Relaxed structures: Fddd TiSi2(111) on P63/m Si3N4(10-10)

4 cells of TiSi2(111) on 4 of Si3N4(10-10), with [10-1] along [1-216]; the film is strained by +0.1% and −2.0% in the plane and +0.7% along its normal. The learned potential PET-MAD placed the film on the substrate, for up to three pairs of terminations. DFT then relaxed up to 6 Å on each side of the interface, with the rest of the substrate held and the rest of the film rigid, and the same atoms of each slab alone.

The interface (96 N, 136 Si and 32 Ti atoms), relaxed in r2SCAN+rVV10:
264
Lattice="5.8054 7.5971 0 -5.8054 7.5971 0 0 0 48" pbc="T T F"
N -0.723 3.792 7.288
N 2.179 3.792 7.288
N -0.723 11.389 7.288
N 2.18 11.389 7.288
N -3.63 6.566 7.406
N -0.727 6.566 7.406
N 2.175 6.566 7.406
N -0.727 14.164 7.406
Si -5.082 7.366 7.468
Si -2.179 7.366 7.468
Si 0.724 7.366 7.468
Si 3.627 7.366 7.468
N 0.725 1.39 7.59
N -2.178 8.987 7.59
N 0.725 8.987 7.59
N 3.628 8.987 7.59
Si -0.726 2.332 7.994
Si -3.629 9.929 7.994
Si -0.726 9.929 7.994
Si 2.177 9.929 7.994
Si -3.628 5.009 8.362
Si -0.725 5.009 8.362
Si 2.178 5.009 8.362
Si -0.725 12.606 8.362
N -2.177 5.274 9.317
N 0.726 5.274 9.317
N 3.629 5.274 9.317
N 0.726 12.871 9.317
N -0.725 2.349 9.751
N -3.628 9.946 9.751
N -0.725 9.946 9.751
N 2.177 9.946 9.751
Si 0.726 2.409 10.693
Si -2.177 10.006 10.693
Si 0.726 10.006 10.693
Si 3.629 10.006 10.693
Si -2.179 5.399 11.054
Si 0.724 5.399 11.054
Si 3.627 5.399 11.054
Si 0.724 12.996 11.054
N -3.63 6.233 11.496
N -0.728 6.233 11.496
N 2.175 6.233 11.496
N -0.728 13.831 11.496
N 0.725 1.015 11.712
N -2.177 3.803 11.718
N 0.725 3.803 11.718
N -2.177 8.612 11.712
N 0.725 8.612 11.712
N 3.628 8.612 11.712
N -2.177 11.4 11.718
N 0.725 11.4 11.718
Si -3.628 7.812 12.205
Si -0.726 7.812 12.205
Si 2.177 7.812 12.205
Si 5.08 7.812 12.205
Si -2.177 3.583 13.44
Si 0.726 3.583 13.44
Si -2.177 11.18 13.44
Si 0.726 11.18 13.44
N -0.726 2.776 13.94
N -3.628 7.597 13.919
N -0.726 7.597 13.919
N 2.177 7.597 13.919
N 5.08 7.597 13.919
N -3.628 10.373 13.94
N -0.726 10.373 13.94
N 2.177 10.373 13.94
N -2.177 5.169 14.141
N 0.726 5.169 14.141
N 3.628 5.169 14.141
N 0.726 12.766 14.141
Si -3.628 6.005 14.59
Si -0.726 6.005 14.59
Si 2.177 6.005 14.59
Si -0.726 13.602 14.59
Si -0.726 1.377 14.963
Si -3.628 8.974 14.963
Si -0.726 8.974 14.963
Si 2.177 8.974 14.963
N 0.726 1.406 15.911
N -2.177 9.003 15.911
N 0.726 9.003 15.911
N 3.628 9.003 15.911
N -3.628 6.191 16.313
N -0.726 6.191 16.313
N 2.177 6.191 16.313
N -0.726 13.788 16.313
Si -2.177 6.22 17.262
Si 0.726 6.22 17.262
Si 3.628 6.22 17.262
Si 0.726 13.817 17.262
Si 0.726 1.592 17.634
Si -2.177 9.189 17.634
Si 0.726 9.189 17.634
Si 3.628 9.189 17.634
N -0.726 2.428 18.084
N -3.628 10.025 18.084
N -0.726 10.025 18.084
N 2.177 10.025 18.084
N -2.177 4.821 18.285
N 0.726 4.821 18.285
N 3.628 4.821 18.285
N -5.08 7.597 18.305
N -2.177 7.597 18.305
N 0.726 7.597 18.305
N 3.628 7.597 18.305
N 0.726 12.418 18.285
Si -0.726 4.014 18.784
Si 2.177 4.014 18.784
Si -0.726 11.611 18.784
Si 2.177 11.611 18.784
Si -5.08 7.382 20.02
Si -2.177 7.382 20.02
Si 0.726 7.382 20.02
Si 3.628 7.382 20.02
N -0.726 3.809 20.502
N 2.176 3.803 20.501
N -3.625 6.581 20.538
N -0.726 6.579 20.544
N 2.174 6.574 20.525
N -0.728 11.402 20.492
N 2.176 11.409 20.498
N -0.726 14.174 20.512
N 0.703 1.377 20.697
N -2.187 8.979 20.676
N 0.726 8.975 20.711
N 3.618 8.971 20.701
Si -3.645 9.794 21.137
Si -0.738 9.803 21.135
Si -0.747 2.212 21.166
Si 2.18 9.815 21.162
Si 2.172 5.177 21.547
Si -0.72 12.78 21.529
Si -3.616 5.177 21.565
Si -0.73 5.172 21.573
N -2.173 5.173 22.542
N 0.737 5.194 22.527
N 3.636 5.235 22.487
N 0.715 12.822 22.492
N -0.766 9.984 22.848
N -0.766 2.404 22.882
N -3.659 9.914 22.852
N 2.19 10.042 22.876
Si 0.69 2.296 23.791
Si -2.215 9.92 23.793
Si 0.71 9.987 23.751
Si 3.615 10.029 23.902
Si 3.66 5.271 24.198
Si 0.727 12.917 24.218
Si -2.181 5.233 24.308
Si 0.696 5.213 24.262
N 0.716 8.472 24.565
N -3.626 6.099 24.698
N -0.722 6.091 24.738
N -5.15 8.446 24.726
N -2.205 8.449 24.724
N 3.612 8.487 24.712
N 2.184 6.048 24.789
N -2.249 11.287 24.831
N 0.684 11.313 24.835
N -0.726 13.673 24.831
N 0.717 3.618 24.888
N -2.202 3.695 25.077
Si -3.687 7.715 25.302
Si -0.692 7.735 25.287
Si 2.137 7.822 25.258
Si 5.013 7.75 25.506
Si 0.358 11.319 26.534
Si 0.575 3.189 26.614
Si -2.188 11.257 26.59
Si 2.614 6.125 26.755
Si -0.843 9.324 27.133
Ti -2.11 3.632 27.238
Ti -0.791 13.393 27.429
Si -4.327 7.108 27.555
Si -0.143 5.17 27.686
Si 2.793 8.989 27.688
Ti 0.795 7.474 27.897
Ti -3.433 9.406 27.904
Ti -0.528 0.989 28.406
Ti 2.259 4.701 28.678
Ti -1.986 6.668 28.727
Ti 0.931 10.394 28.728
Si 1.918 12.682 28.842
Si 3.268 7.05 29.073
Si 0.356 3.194 29.195
Si -1.116 8.935 29.303
Si -1.052 11.978 29.785
Si 3.313 10.089 29.899
Si 0.38 6.253 30.021
Si -3.969 8.148 29.957
Si -0.116 14.252 30.195
Si -1.538 4.745 30.268
Si 1.41 8.488 30.284
Si -2.955 10.437 30.269
Si 1.409 11.483 31.134
Si -0.064 1.975 31.234
Si 2.858 5.762 31.188
Si -1.509 7.663 31.278
Ti 0.837 4.288 31.525
Ti -3.523 6.2 31.471
Ti 3.74 8.112 31.5
Ti -0.599 10.036 31.514
Ti -2.02 3.48 32.423
Ti 0.883 7.279 32.423
Ti -3.471 9.178 32.423
Ti -0.569 12.976 32.423
Si -1.098 5.785 32.766
Si -5.452 7.684 32.766
Si 1.805 9.584 32.766
Si -2.549 11.483 32.766
Si 0.375 3.083 33.686
Si 3.277 6.882 33.686
Si -1.077 8.781 33.686
Si 1.826 12.579 33.686
Si 1.352 5.344 33.987
Si -3.002 7.243 33.987
Si 4.255 9.142 33.987
Si -0.099 11.041 33.987
Si -1.528 4.541 34.905
Si 1.375 8.339 34.905
Si -2.979 10.239 34.905
Si -0.076 14.037 34.905
Ti 0.843 1.151 35.25
Ti 3.746 4.949 35.25
Ti -0.608 6.848 35.25
Ti 2.294 10.647 35.25
Ti 0.875 4.133 36.141
Ti -3.479 6.032 36.141
Ti 3.777 7.931 36.141
Ti -0.577 9.83 36.141
Si -1.129 2.684 36.468
Si 1.774 6.483 36.468
Si -2.58 8.382 36.468
Si 0.322 12.18 36.468
Si -1.098 5.615 37.43
Si -5.452 7.514 37.43
Si 1.804 9.413 37.43
Si -2.55 11.313 37.43
Si 1.328 2.183 37.725
Si -3.026 4.082 37.725
Si 4.23 5.981 37.725
Si -0.124 7.881 37.725
Si 1.379 5.155 38.445
Si -2.975 7.054 38.445
Si 4.282 8.954 38.445
Si -0.072 10.853 38.445
Ti -0.645 3.677 39.075
Ti 2.257 7.476 39.075
Ti -2.097 9.375 39.075
Ti 0.806 13.174 39.075
Ti -0.638 6.632 39.853
Ti -4.992 8.531 39.853
Ti 2.265 10.43 39.853
Ti -2.089 12.33 39.853
Si 1.792 3.144 40.231
Si -2.562 5.043 40.231
Si 4.695 6.943 40.231
Si 0.341 8.842 40.231
Si 1.361 5.415 40.785
Si -2.993 7.314 40.785
Si 4.264 9.213 40.785
Si -0.09 11.113 40.785

The strained slab of Fddd TiSi2(111) alone (64 Si and 32 Ti atoms), relaxed in r2SCAN+rVV10:
96
Lattice="5.8054 7.5971 0 -5.8054 7.5971 0 0 0 28" pbc="T T F"
Si 0.331 3.047 6.992
Si 3.234 6.845 6.992
Si -1.12 8.744 6.992
Si 1.783 12.543 6.992
Si -0.088 5.301 7.626
Si -4.443 7.201 7.626
Si 2.814 9.1 7.626
Si -1.54 10.999 7.626
Ti -2.04 3.736 7.965
Ti 0.863 7.535 7.965
Ti -3.491 9.434 7.965
Ti -0.589 13.232 7.965
Ti -0.577 0.979 8.734
Ti 2.326 4.777 8.734
Ti -2.028 6.676 8.734
Ti 0.875 10.475 8.734
Si 0.336 3.284 9.345
Si 3.239 7.082 9.345
Si -1.115 8.982 9.345
Si 1.788 12.78 9.345
Si 0.357 6.273 10.099
Si -3.997 8.172 10.099
Si 3.26 10.071 10.099
Si -1.095 11.971 10.099
Si -1.558 4.751 10.402
Si 1.344 8.55 10.403
Si -3.01 10.449 10.403
Si -0.107 14.248 10.403
Si -0.095 1.99 11.357
Si 2.807 5.789 11.357
Si -1.547 7.688 11.357
Si 1.356 11.487 11.357
Ti 0.796 4.335 11.678
Ti -3.558 6.234 11.678
Ti 3.699 8.133 11.678
Ti -0.655 10.033 11.678
Ti -2.053 3.507 12.588
Ti 0.849 7.305 12.588
Ti -3.505 9.204 12.588
Ti -0.602 13.003 12.588
Si -1.131 5.812 12.93
Si -5.485 7.711 12.93
Si 1.772 9.61 12.93
Si -2.582 11.509 12.93
Si 0.342 3.11 13.85
Si 3.244 6.908 13.85
Si -1.11 8.807 13.85
Si 1.793 12.606 13.85
Si 1.319 5.37 14.151
Si -3.035 7.269 14.151
Si 4.222 9.169 14.151
Si -0.132 11.068 14.151
Si -1.561 4.567 15.069
Si 1.342 8.366 15.069
Si -3.012 10.265 15.069
Si -0.11 14.064 15.069
Ti 0.81 1.177 15.414
Ti 3.712 4.976 15.414
Ti -0.642 6.875 15.414
Ti 2.261 10.673 15.414
Ti 0.842 4.159 16.305
Ti -3.512 6.058 16.305
Ti 3.744 7.957 16.305
Ti -0.61 9.857 16.305
Si -1.162 2.71 16.632
Si 1.741 6.509 16.632
Si -2.613 8.408 16.632
Si 0.289 12.207 16.632
Si -1.131 5.641 17.594
Si -5.486 7.54 17.594
Si 1.771 9.44 17.594
Si -2.583 11.339 17.594
Si 1.294 2.209 17.89
Si -3.06 4.109 17.89
Si 4.197 6.008 17.89
Si -0.157 7.907 17.89
Si 1.346 5.181 18.609
Si -3.008 7.081 18.609
Si 4.249 8.98 18.609
Si -0.105 10.879 18.609
Ti -0.678 3.704 19.239
Ti 2.224 7.502 19.239
Ti -2.13 9.402 19.239
Ti 0.773 13.2 19.239
Ti -0.671 6.658 20.018
Ti -5.025 8.558 20.018
Ti 2.232 10.457 20.018
Ti -2.122 12.356 20.018
Si 1.759 3.171 20.395
Si -2.595 5.07 20.395
Si 4.662 6.969 20.395
Si 0.308 8.868 20.395
Si 1.328 5.441 20.949
Si -3.026 7.34 20.949
Si 4.231 9.24 20.949
Si -0.123 11.139 20.949
